Relaxed structures: Fd-3m LuIr2(100) on Pm-3n W(100)

1 cell of LuIr2(100) on 1 of W(100), with [011] along [010]; the film is strained by −4.1% and −4.1% in the plane and +5.3% along its normal. The learned potential PET-MAD placed the film on the substrate, for up to three pairs of terminations. DFT then relaxed up to 6 Å on each side of the interface, with the rest of the substrate held and the rest of the film rigid, and the same atoms of each slab alone.

The strained slab of Fd-3m LuIr2(100) alone (14 Ir and 7 Lu atoms), relaxed in r2SCAN+rVV10:
21
Lattice="5.037 0 0 0 5.037 0 0 0 25.6" pbc="T T F"
Ir 2.507 1.257 6.608
Ir 2.507 3.808 6.608
Lu 5.025 0.016 7.299
Ir 1.241 2.535 8.488
Ir 3.773 2.536 8.487
Lu 2.507 0.018 9.336
Ir 5.025 1.255 10.374
Ir 5.026 3.833 10.355
Lu 2.506 2.533 11.328
Ir 1.247 0.005 12.351
Ir 3.765 0.003 12.35
Lu 5.026 2.522 13.329
Ir 2.51 1.267 14.315
Ir 2.505 3.782 14.316
Lu 5.024 0.004 15.187
Ir 1.227 2.524 16.264
Ir 3.771 2.528 16.274
Lu 2.505 0.006 17.082
Ir 5.021 1.208 18.23
Ir 5.024 3.852 18.224
Lu 2.5 2.523 19.007

The interface (14 Ir, 7 Lu and 20 W atoms), relaxed in r2SCAN+rVV10:
41
Lattice="5.037 0 0 0 5.037 0 0 0 38.4" pbc="T T F"
W 5.032 2.516 6.651
W 0.002 0 7.614
W 2.521 1.248 7.854
W 2.522 3.786 7.855
W 0 2.517 9.03
W 1.252 0 10.28
W 2.519 2.519 10.302
W 3.79 5.035 10.281
W 0.001 2.517 11.567
W 0 0 12.807
W 2.519 1.259 12.807
W 2.519 3.778 12.807
W 0 2.519 14.116
W 3.78 0 15.323
W 2.519 2.518 15.321
W 1.258 5.037 15.323
W 0 2.518 16.647
W 2.519 1.276 17.799
W 2.519 3.76 17.8
W 5.036 5.036 17.837
Lu 0 2.518 19.477
Ir 3.754 0 20.12
Ir 1.283 5.035 20.113
Lu 2.52 2.517 21.218
Ir 0.003 1.248 22.115
Ir 0.004 3.786 22.114
Lu 2.522 5.036 23.151
Ir 1.268 2.518 24.06
Ir 3.781 2.518 24.063
Lu 0.005 0 25.048
Ir 2.523 1.258 26.026
Ir 2.524 3.777 26.026
Lu 0.006 2.517 27.006
Ir 3.78 0 27.981
Ir 1.284 5.035 27.993
Lu 2.525 2.514 29.017
Ir 0.007 1.242 29.899
Ir 0.008 3.767 29.875
Lu 2.528 5.032 31.107
Ir 1.29 2.513 31.782
Ir 3.769 2.512 31.786

The strained slab of Fd-3m LuIr2(100) alone (14 Ir and 7 Lu atoms), relaxed in r2SCAN+rVV10:
21
Lattice="5.037 0 0 0 5.037 0 0 0 25.6" pbc="T T F"
Lu 0.004 2.512 6.59
Ir 3.73 0 7.403
Ir 1.316 5.035 7.404
Lu 2.523 2.513 8.536
Ir 0.005 1.241 9.317
Ir 0.004 3.774 9.303
Lu 2.522 5.032 10.372
Ir 1.261 2.517 11.292
Ir 3.783 2.516 11.291
Lu 0.004 5.036 12.269
Ir 2.522 1.257 13.247
Ir 2.523 3.776 13.247
Lu 0.005 2.515 14.228
Ir 1.283 5.034 15.214
Ir 3.779 5.036 15.202
Lu 2.524 2.513 16.238
Ir 0.006 1.241 17.12
Ir 0.007 3.765 17.096
Lu 2.527 5.03 18.328
Ir 1.289 2.512 19.003
Ir 3.768 2.51 19.008

The interface (14 Ir, 7 Lu and 20 W atoms), relaxed in r2SCAN+rVV10:
41
Lattice="5.037 0 0 0 5.037 0 0 0 38.4" pbc="T T F"
W 5.032 2.516 6.582
W 0.002 0 7.545
W 2.521 1.248 7.785
W 2.522 3.786 7.786
W 0 2.517 8.961
W 1.252 0 10.211
W 2.519 2.519 10.233
W 3.79 5.035 10.211
W 0.001 2.517 11.498
W 0 0 12.737
W 2.519 1.259 12.737
W 2.519 3.778 12.737
W 5.035 2.522 14.075
W 1.246 0.002 15.228
W 3.79 0.007 15.223
W 2.516 2.529 15.2
W 5.024 2.545 16.727
W 2.491 1.22 17.511
W 2.574 3.802 17.519
W 0.034 0.052 18.142
Ir 1.136 2.594 19.271
Ir 3.758 2.287 19.428
Lu 2.569 4.853 20.347
Ir 0.123 0.867 21.114
Ir 0.004 3.413 21.55
Lu 2.525 2.32 22.265
Ir 1.287 4.924 23.293
Ir 3.804 4.951 23.258
Lu 0.026 2.388 24.258
Ir 2.56 1.157 25.23
Ir 2.559 3.675 25.23
Lu 0.04 4.936 26.209
Ir 1.3 2.415 27.195
Ir 3.822 2.421 27.195
Lu 2.56 4.934 28.067
Ir 0.042 1.137 29.143
Ir 0.046 3.682 29.154
Lu 2.561 2.415 29.962
Ir 1.37 4.935 31.104
Ir 3.764 4.932 31.11
Lu 0.041 2.41 31.887
